Relaxed point defects in Sn7Ca3Sr6Se16 (Pm-3n)

Each is one defect in a periodic cell, named by the atoms that it adds and removes. Nearby atoms may have rearranged, and its site needn't be the most stable one. Unless it was free, the lattice is the bulk crystal's, which may come from another functional.

Sn in place of one Sr atom (Ca6Se32Sn15Sr11, charge +1, atomic moments summing to 0.7 μB), relaxed in r2SCAN+rVV10:
64
Lattice="12.1713 0 0 0 12.1713 0 0 0 12.1713" pbc="T T T"
Sn 3.09 0.006 0.015
Sr 9.097 0.015 0.004
Sn 6.1 3.075 0.001
Se 0.01 6.091 0.006
Se 6.048 12.095 0.001
Se 3.092 3.078 0.164
Ca 6.079 -0.001 3.042
Se 3.114 0.112 2.972
Sn 3.168 2.976 2.965
Se 5.996 2.974 3.009
Se 9.172 5.965 2.97
Sr 6.094 6.095 3.007
Sn 12.165 6.092 3.039
Se 3.026 6.211 2.964
Se 5.911 9.202 3.012
Sn 9.254 3.134 3.051
Se 12.096 3.076 3.11
Sn 3.105 9.072 3.075
Se 12.012 9.1 3.105
Sn 9.196 9.205 3.102
Se 9.055 12.043 3.079
Sr 0.008 12.169 3.056
Se 2.963 9.161 5.919
Se 9.21 3.031 6.043
Se 9.188 9.173 6.012
Se 0.061 0.002 6.085
Sn 3.027 0.003 6.113
Se 6.132 0.007 6.082
Sn 9.113 0.003 6.086
Sr 6.104 3.018 6.089
Ca 12.17 3.046 6.086
Se 0.002 6.089 6.093
Sr 3.009 6.082 6.08
Se 6.082 6.093 6.082
Sr 9.162 6.099 6.083
Ca 12.167 9.128 6.078
Sr 6.074 9.166 6.083
Se 2.986 2.999 6.274
Sr 0.019 0.006 9.11
Ca 6.088 -0.001 9.127
Sn 3.132 3.058 9.094
Se 12.039 3.083 9.06
Sn 9.232 3.155 9.133
Sn 12.17 6.081 9.121
Se 0.166 9.105 9.053
Se 3.122 12.104 9.059
Se 9.065 12.088 9.105
Se 5.929 2.981 9.165
Se 3.01 6.013 9.203
Se 9.158 6.008 9.192
Sr 6.081 6.094 9.158
Sn 2.971 9.141 9.179
Se 6.236 9.209 9.161
Sn 9.059 9.237 9.188
Se 3.076 9.099 12.007
Se 9.111 3.124 12.146
Se 9.094 9.076 12.098
Se 0.019 0.003 12.169
Sr 0.016 3.063 12.169
Se 6.076 6 12.17
Ca 3.044 6.088 12.17
Ca 9.129 6.084 12.166
Sr 0.007 9.115 12.166
Sn 6.089 9.165 12.156

Sn in place of one Ca atom (Ca5Se32Sn15Sr12, charge +2), relaxed in r2SCAN+rVV10:
64
Lattice="12.1713 0 0 0 12.1713 0 0 0 12.1713" pbc="T T T"
Sr 9.096 0.006 0.019
Se 12.164 0 0.003
Sr 12.161 3.072 0.007
Sn 6.09 9.183 0
Se 6.079 12.007 0.001
Se 3.052 9.092 0.136
Se 9.04 9.053 0.19
Se 9.185 5.87 2.937
Sn 3.101 9.058 2.913
Ca 6.081 0.008 3.048
Se 6.286 2.972 3.001
Sr 6.103 6.082 3.004
Sn 12.145 6.074 3.045
Se 3.019 6.304 2.971
Se 5.837 9.204 3.004
Sn 9.177 9.193 2.994
Se 3.118 0.213 3.067
Se 0.202 3.064 3.113
Sn 9.076 3.088 3.102
Se 11.95 9.074 3.093
Se 9.046 11.964 3.096
Sr 12.162 12.161 3.07
Sn 2.971 2.976 3.151
Se 9.218 3.022 5.903
Sn 3.096 0.023 6.087
Se 5.995 0.009 6.088
Se 12.099 0.001 6.085
Ca 0.013 3.045 6.081
Se 3.005 3.005 6.064
Sr 6.126 3.025 6.083
Se 0.015 6.088 6.05
Sr 3.032 6.084 6.076
Se 6.101 6.098 6.072
Sr 9.17 6.094 6.054
Ca 0.005 9.127 6.093
Sr 6.112 9.164 6.083
Sn 9.183 12.167 6.09
Se 2.999 9.165 6.188
Se 9.207 9.171 6.252
Sn 2.95 9.237 8.988
Sr 0.002 0.02 9.103
Se 12.068 3.096 9.068
Sr 6.088 6.102 9.149
Sn 12.154 6.069 9.121
Se 0.194 9.116 9.062
Sn 9.068 9.299 9.054
Se 3.12 12.018 9.088
Se 9.062 12.119 9.107
Ca 6.1 12.168 9.125
Se 5.949 2.994 9.167
Sn 3.116 3.123 9.201
Sn 9.21 3.188 9.162
Se 3.015 5.897 9.177
Se 9.173 6.007 9.175
Se 6.272 9.21 9.175
Se 9.082 3.116 11.962
Se 3.073 3.127 12.127
Sn 6.12 3.098 12.141
Ca 9.131 6.065 12.143
Se 12.146 6.081 12.131
Sr 3.063 0.024 12.166
Se 6.119 5.94 12.163
Sn 3.028 6.068 12.153
Sr 12.131 9.097 12.156
